Relaxed structures: Pm-3m CoAl(110) on Pnma Ca3SiO(100)

6 cells of CoAl(110) on 1 of Ca3SiO(100), with [1-12] along [001]; the film is strained by −3.6% and −3.9% in the plane and +1.5% along its normal. The learned potential PET-MAD placed the film on the substrate, for up to three pairs of terminations. DFT then relaxed up to 6 Å on each side of the interface, with the rest of the substrate held and the rest of the film rigid, and the same atoms of each slab alone.

The interface (36 Al, 42 Ca, 36 Co, 14 O and 14 Si atoms), relaxed in r2SCAN+rVV10:
142
Lattice="6.652 0 0 0 9.3745 0 0 0 48" pbc="T T F"
Ca 5.477 0.033 6.506
Ca 5.481 4.658 6.507
Ca 3.089 2.345 7.633
O 3.501 0.025 7.712
O 3.502 4.664 7.712
Ca 3.345 7.03 7.747
Si 6.562 2.344 7.948
Si 6.503 7.036 7.892
Ca 1.514 4.781 9.162
Ca 1.516 9.281 9.161
Ca 4.82 0.141 9.591
Ca 4.82 4.543 9.59
Si 3.283 7.032 11.032
Ca 6.483 7.031 11.04
O 6.646 0.004 11.067
Ca 0.231 2.344 11.069
Si 3.294 2.345 11.106
O 6.646 4.683 11.067
Ca 1.707 4.842 12.647
Ca 1.707 9.219 12.647
Ca 5.033 0.155 12.736
Ca 5.033 4.532 12.736
O 3.326 0 14.349
Ca 3.108 2.344 14.346
O 3.326 4.687 14.349
Si 0.003 7.031 14.333
Si 6.649 2.344 14.366
Ca 3.544 7.031 14.352
Ca 1.619 4.842 15.963
Ca 1.619 9.219 15.963
Ca 4.945 0.155 16.052
Ca 4.945 4.532 16.052
Si 3.323 7.031 17.649
O 0 0 17.665
Ca 0.218 2.344 17.662
Si 3.329 2.344 17.682
O 0 4.687 17.665
Ca 6.434 7.031 17.668
Ca 1.707 4.842 19.279
Ca 1.707 9.219 19.279
Ca 5.033 0.155 19.368
Ca 5.033 4.532 19.368
O 3.326 0 20.981
Ca 3.108 2.344 20.979
Si 6.649 2.344 20.998
O 3.326 4.687 20.981
Si 0.003 7.031 20.965
Ca 3.544 7.031 20.984
Ca 1.619 4.842 22.595
Ca 1.619 9.219 22.595
Ca 4.945 0.155 22.684
Ca 4.945 4.532 22.684
Si 3.342 7.033 24.147
Si 3.325 2.348 24.196
O 0.011 0.01 24.26
Ca 0.122 2.353 24.299
O 0.009 4.702 24.26
Ca 6.48 7.041 24.287
Ca 1.898 4.76 25.826
Ca 1.904 9.303 25.823
Ca 5.091 0.064 26.191
Ca 5.087 4.662 26.188
Si 0.137 7.089 27.32
Si 0.181 2.406 27.357
O 3.275 0.013 27.62
O 3.274 4.719 27.62
Ca 3.665 2.338 28.259
Ca 3.744 7.024 28.271
Ca 1.205 0.061 28.815
Ca 1.207 4.793 28.818
Al 5.714 1.075 31.176
Al 1.295 2.622 31.169
Al 3.506 4.181 31.199
Al 5.716 5.762 31.185
Al 1.297 7.31 31.192
Al 3.505 8.868 31.201
Co 5.728 3.419 31.333
Co 5.728 8.107 31.335
Co 3.486 1.833 31.367
Co 3.488 6.519 31.367
Co 1.303 0.293 31.454
Co 1.304 4.979 31.456
Al 4.617 2.627 33.302
Al 0.172 4.182 33.33
Al 4.617 7.315 33.304
Al 0.172 8.87 33.331
Co 4.618 0.281 33.35
Al 2.407 1.073 33.354
Co 0.178 1.848 33.352
Co 2.399 3.409 33.366
Co 4.618 4.968 33.351
Al 2.408 5.76 33.356
Co 0.178 6.535 33.355
Co 2.4 8.097 33.369
Co 1.288 0.285 35.379
Al 5.724 1.067 35.354
Co 3.511 1.848 35.378
Al 1.288 2.628 35.359
Co 5.721 3.41 35.374
Al 3.508 4.19 35.358
Co 1.287 4.972 35.379
Al 5.724 5.754 35.355
Co 3.511 6.535 35.379
Al 1.288 7.316 35.361
Co 5.722 8.097 35.375
Al 3.508 8.877 35.359
Co 4.616 0.284 37.39
Al 2.398 1.065 37.407
Co 0.181 1.847 37.39
Al 4.616 2.627 37.407
Co 2.399 3.409 37.39
Al 0.181 4.19 37.407
Co 4.616 4.972 37.39
Al 2.398 5.752 37.407
Co 0.181 6.534 37.39
Al 4.616 7.314 37.407
Co 2.399 8.097 37.39
Al 0.181 8.877 37.407
Co 1.29 0.284 39.384
Al 5.725 1.065 39.419
Co 3.507 1.847 39.384
Al 1.29 2.628 39.419
Co 5.725 3.409 39.384
Al 3.508 4.19 39.419
Co 1.29 4.972 39.384
Al 5.725 5.753 39.419
Co 3.507 6.534 39.384
Al 1.29 7.315 39.419
Co 5.725 8.096 39.384
Al 3.508 8.877 39.419
Co 4.617 0.286 41.337
Co 0.182 1.848 41.337
Co 2.4 3.411 41.337
Co 4.617 4.973 41.337
Co 0.182 6.535 41.337
Co 2.4 8.098 41.337
Al 2.4 1.069 41.549
Al 4.617 2.631 41.549
Al 0.182 4.194 41.549
Al 2.4 5.756 41.549
Al 4.617 7.319 41.549
Al 0.182 8.881 41.549

The strained slab of Pm-3m CoAl(110) alone (36 Al and 36 Co atoms), relaxed in r2SCAN+rVV10:
72
Lattice="6.652 0 0 0 9.3745 0 0 0 24" pbc="T T F"
Al 5.713 1.09 6.756
Al 1.278 2.653 6.756
Al 3.496 4.215 6.756
Al 5.713 5.778 6.756
Al 1.278 7.34 6.756
Al 3.496 8.902 6.756
Co 1.278 0.309 7.012
Co 3.496 1.871 7.012
Co 5.713 3.434 7.012
Co 1.278 4.996 7.012
Co 3.496 6.559 7.012
Co 5.713 8.121 7.012
Al 2.387 1.09 8.937
Al 4.604 2.653 8.937
Al 0.17 4.215 8.937
Al 2.387 5.777 8.937
Al 4.604 7.34 8.937
Al 0.17 8.902 8.937
Co 4.604 0.309 8.962
Co 0.17 1.871 8.962
Co 2.387 3.434 8.962
Co 4.604 4.996 8.962
Co 0.17 6.559 8.962
Co 2.387 8.121 8.962
Co 1.278 0.309 10.984
Al 5.713 1.09 10.962
Co 3.496 1.871 10.984
Al 1.278 2.653 10.962
Co 5.713 3.434 10.984
Al 3.496 4.215 10.962
Co 1.278 4.996 10.984
Al 5.713 5.777 10.962
Co 3.496 6.559 10.984
Al 1.278 7.34 10.962
Co 5.713 8.121 10.984
Al 3.496 8.902 10.962
Co 4.604 0.309 12.996
Al 2.387 1.09 13.013
Co 0.17 1.872 12.996
Al 4.604 2.652 13.013
Co 2.387 3.434 12.996
Al 0.169 4.214 13.013
Co 4.604 4.997 12.996
Al 2.387 5.777 13.013
Co 0.17 6.559 12.996
Al 4.604 7.339 13.013
Co 2.387 8.121 12.996
Al 0.169 8.902 13.013
Co 1.278 0.309 14.99
Al 5.713 1.09 15.025
Co 3.496 1.872 14.99
Al 1.279 2.653 15.025
Co 5.713 3.434 14.99
Al 3.496 4.215 15.025
Co 1.278 4.996 14.99
Al 5.713 5.777 15.025
Co 3.496 6.559 14.99
Al 1.279 7.34 15.025
Co 5.713 8.121 14.99
Al 3.496 8.902 15.025
Co 4.605 0.31 16.943
Co 0.171 1.873 16.943
Co 2.388 3.435 16.943
Co 4.605 4.998 16.943
Co 0.171 6.56 16.943
Co 2.388 8.123 16.943
Al 2.388 1.094 17.155
Al 4.605 2.656 17.155
Al 0.171 4.219 17.155
Al 2.388 5.781 17.155
Al 4.605 7.343 17.155
Al 0.171 8.906 17.155

The interface (36 Al, 42 Ca, 36 Co, 14 O and 14 Si atoms), relaxed in r2SCAN+rVV10:
142
Lattice="6.652 0 0 0 9.3745 0 0 0 50.4" pbc="T T F"
Ca 1.133 4.714 7.691
Ca 1.132 9.354 7.69
Ca 3.561 7.03 8.794
Ca 3.322 2.344 8.903
O 3.124 4.708 8.881
O 3.124 9.35 8.88
Si 0.129 2.345 9.097
Si 0.075 7.033 9.134
Ca 5.101 0.086 10.4
Ca 5.102 4.599 10.4
Ca 1.805 4.823 10.742
Ca 1.804 9.234 10.741
Ca 0.161 2.344 12.231
Si 3.381 2.345 12.238
O 0.014 4.689 12.261
Si 3.365 7.034 12.268
Ca 6.421 7.03 12.266
O 0.014 9.372 12.261
Ca 1.707 4.842 13.841
Ca 1.707 9.219 13.841
Ca 5.033 0.155 13.93
Ca 5.033 4.532 13.93
O 3.326 0 15.544
Ca 3.108 2.344 15.541
O 3.326 4.687 15.544
Si 0.003 7.031 15.527
Ca 3.544 7.031 15.547
Si 6.649 2.344 15.56
Ca 4.945 0.155 17.246
Ca 4.945 4.532 17.246
Ca 1.619 4.842 17.157
Ca 1.619 9.219 17.157
Si 3.323 7.031 18.843
O 0 0 18.86
Ca 0.218 2.344 18.857
Si 3.329 2.344 18.876
O 0 4.687 18.86
Ca 6.434 7.031 18.863
Ca 1.707 4.842 20.473
Ca 1.707 9.219 20.473
Ca 5.033 0.155 20.562
Ca 5.033 4.532 20.562
O 3.326 0 22.176
Ca 3.108 2.344 22.173
Si 6.649 2.344 22.192
O 3.326 4.687 22.176
Si 0.003 7.031 22.159
Ca 3.544 7.031 22.179
Ca 1.619 4.842 23.789
Ca 1.619 9.219 23.789
Ca 4.945 0.155 23.878
Ca 4.945 4.532 23.878
Si 3.287 2.34 25.37
Si 3.303 7.024 25.376
Ca 0.171 2.332 25.482
O 6.625 4.673 25.454
Ca 6.537 7.02 25.496
O 6.623 9.361 25.454
Ca 4.768 0.061 27.054
Ca 4.774 4.619 27.057
Ca 1.588 4.708 27.357
Ca 1.583 9.309 27.36
Si 6.524 2.281 28.519
Si 6.487 6.966 28.547
O 3.385 4.657 28.828
O 3.384 9.355 28.828
Ca 2.917 2.343 29.47
Ca 2.983 7.03 29.468
Ca 5.467 4.581 30.031
Ca 5.469 9.303 30.029
Al 3.185 0.505 32.416
Al 5.393 2.065 32.403
Al 0.974 3.611 32.399
Al 3.185 5.192 32.416
Al 5.395 6.752 32.384
Al 0.975 8.298 32.392
Co 0.961 1.267 32.552
Co 3.201 2.853 32.581
Co 0.961 5.954 32.551
Co 3.203 7.54 32.581
Co 5.388 4.396 32.671
Co 5.388 9.082 32.669
Al 6.519 0.503 34.547
Al 2.074 2.058 34.519
Al 6.519 5.191 34.547
Al 2.074 6.745 34.518
Co 4.291 1.276 34.584
Co 6.513 2.838 34.57
Al 4.283 3.613 34.569
Co 2.073 4.404 34.566
Co 4.292 5.964 34.582
Co 6.512 7.525 34.567
Al 4.284 8.3 34.568
Co 2.073 9.091 34.565
Al 3.183 0.495 36.574
Co 0.969 1.276 36.59
Al 5.403 2.057 36.575
Co 3.18 2.838 36.594
Al 0.967 3.618 36.57
Co 5.404 4.401 36.594
Al 3.184 5.183 36.573
Co 0.97 5.963 36.59
Al 5.403 6.744 36.574
Co 3.18 7.525 36.593
Al 0.967 8.305 36.569
Co 5.403 9.088 36.594
Al 6.51 0.494 38.622
Co 4.293 1.276 38.605
Al 2.075 2.057 38.622
Co 6.51 2.839 38.605
Al 4.292 3.619 38.622
Co 2.075 4.401 38.605
Al 6.51 5.182 38.622
Co 4.293 5.964 38.605
Al 2.075 6.744 38.622
Co 6.51 7.526 38.605
Al 4.292 8.306 38.622
Co 2.075 9.089 38.605
Al 3.184 0.495 40.634
Co 0.967 1.276 40.599
Al 5.402 2.057 40.634
Co 3.184 2.839 40.599
Al 0.967 3.62 40.634
Co 5.401 4.401 40.599
Al 3.184 5.182 40.634
Co 0.967 5.964 40.599
Al 5.402 6.745 40.634
Co 3.184 7.526 40.599
Al 0.967 8.307 40.634
Co 5.401 9.088 40.599
Co 4.293 1.278 42.552
Co 6.511 2.84 42.552
Co 2.076 4.403 42.552
Co 4.293 5.965 42.552
Co 6.511 7.527 42.552
Co 2.076 9.09 42.552
Al 6.511 0.499 42.764
Al 2.076 2.061 42.764
Al 4.293 3.624 42.764
Al 6.511 5.186 42.764
Al 2.076 6.748 42.764
Al 4.293 8.311 42.764

The interface (36 Al, 42 Ca, 36 Co, 14 O and 14 Si atoms), relaxed in r2SCAN+rVV10:
142
Lattice="6.652 0 0 0 9.3745 0 0 0 50.4" pbc="T T F"
Ca 5.628 0.009 7.684
Ca 0.983 4.698 7.668
Ca 3.203 2.325 8.837
O 2.995 4.676 8.832
Ca 3.449 6.996 8.84
O 3.622 9.363 8.85
Si 0.02 2.321 9.096
Si 6.605 7.003 9.093
Ca 5.02 4.564 10.413
Ca 1.603 9.251 10.354
Ca 4.888 0.121 10.744
Ca 1.727 4.808 10.706
Ca 0.203 2.337 12.229
Si 3.336 2.372 12.236
O 6.641 4.684 12.246
Ca 6.446 7.028 12.231
Si 3.318 7.051 12.21
O 0.016 9.372 12.243
Ca 1.707 4.842 13.819
Ca 1.707 9.219 13.819
Ca 5.033 0.155 13.908
Ca 5.033 4.532 13.908
O 3.326 0 15.522
Ca 3.108 2.344 15.519
Si 6.649 2.344 15.538
O 3.326 4.687 15.522
Si 0.003 7.031 15.505
Ca 3.544 7.031 15.525
Ca 1.619 4.842 17.135
Ca 1.619 9.219 17.135
Ca 4.945 0.155 17.224
Ca 4.945 4.532 17.224
O 0 0 18.838
Ca 0.218 2.344 18.835
O 0 4.687 18.838
Si 3.323 7.031 18.821
Ca 6.434 7.031 18.841
Si 3.329 2.344 18.854
Ca 5.033 0.155 20.54
Ca 5.033 4.532 20.54
Ca 1.707 4.842 20.451
Ca 1.707 9.219 20.451
Si 0.003 7.031 22.137
O 3.326 0 22.154
Ca 3.108 2.344 22.151
Si 6.649 2.344 22.17
O 3.326 4.687 22.154
Ca 3.544 7.031 22.157
Ca 1.619 4.842 23.767
Ca 1.619 9.219 23.767
Ca 4.945 0.155 23.856
Ca 4.945 4.532 23.856
Si 3.317 7.022 25.338
O 6.644 0.007 25.404
Si 3.309 2.341 25.375
O 6.646 4.681 25.405
Ca 6.496 7.037 25.439
Ca 0.151 2.345 25.457
Ca 1.76 9.304 27.017
Ca 4.922 4.616 27.058
Ca 1.745 4.763 27.329
Ca 4.929 0.07 27.394
Si 6.618 7.036 28.409
Si 0.065 2.352 28.514
O 3.593 4.705 28.84
O 3.062 9.349 28.837
Ca 3.391 7.036 29.421
Ca 3.255 2.397 29.472
Ca 5.822 4.769 30.028
Ca 0.909 9.258 30.011
Al 3.27 0.093 32.399
Al 3.254 4.771 32.376
Al 1.042 6.35 32.352
Al 5.486 7.889 32.359
Al 1.058 1.667 32.504
Co 5.485 0.861 32.606
Co 3.255 2.433 32.618
Al 5.456 3.195 32.56
Co 1.04 3.999 32.613
Co 5.454 5.559 32.647
Co 3.263 7.119 32.605
Co 1.064 8.682 32.661
Al 6.585 0.087 34.57
Co 2.157 0.867 34.615
Al 4.366 1.648 34.567
Co 6.589 2.43 34.616
Al 2.154 3.215 34.568
Co 4.361 3.999 34.619
Al 6.588 4.779 34.568
Co 2.15 5.555 34.58
Al 4.364 6.343 34.571
Co 6.587 7.119 34.583
Al 2.159 7.895 34.575
Co 4.373 8.684 34.581
Al 3.265 0.087 36.599
Co 5.48 0.869 36.616
Al 1.047 1.649 36.606
Co 3.261 2.433 36.622
Al 5.475 3.215 36.605
Co 1.041 3.995 36.616
Al 3.255 4.778 36.601
Co 5.476 5.557 36.619
Al 1.041 6.339 36.59
Co 3.261 7.12 36.616
Al 5.481 7.899 36.591
Co 1.045 8.681 36.619
Al 6.586 0.089 38.648
Co 2.152 0.869 38.631
Al 4.369 1.651 38.648
Co 6.587 2.432 38.631
Al 2.152 3.214 38.648
Co 4.37 3.994 38.631
Al 6.586 4.776 38.648
Co 2.152 5.557 38.631
Al 4.369 6.339 38.648
Co 6.587 7.119 38.631
Al 2.152 7.901 38.648
Co 4.37 8.681 38.631
Co 5.478 0.87 40.625
Co 3.261 2.432 40.625
Co 1.044 3.994 40.625
Co 5.478 5.557 40.625
Co 3.261 7.119 40.625
Co 1.044 8.682 40.625
Al 3.261 0.089 40.66
Al 1.044 1.651 40.66
Al 5.479 3.213 40.66
Al 3.261 4.776 40.66
Al 1.044 6.338 40.66
Al 5.479 7.901 40.66
Co 2.153 0.868 42.578
Co 6.588 2.431 42.578
Co 4.37 3.993 42.578
Co 2.153 5.555 42.578
Co 6.588 7.118 42.578
Co 4.37 8.68 42.578
Al 6.588 0.085 42.789
Al 4.37 1.647 42.789
Al 2.153 3.21 42.789
Al 6.588 4.772 42.789
Al 4.37 6.335 42.789
Al 2.153 7.897 42.789
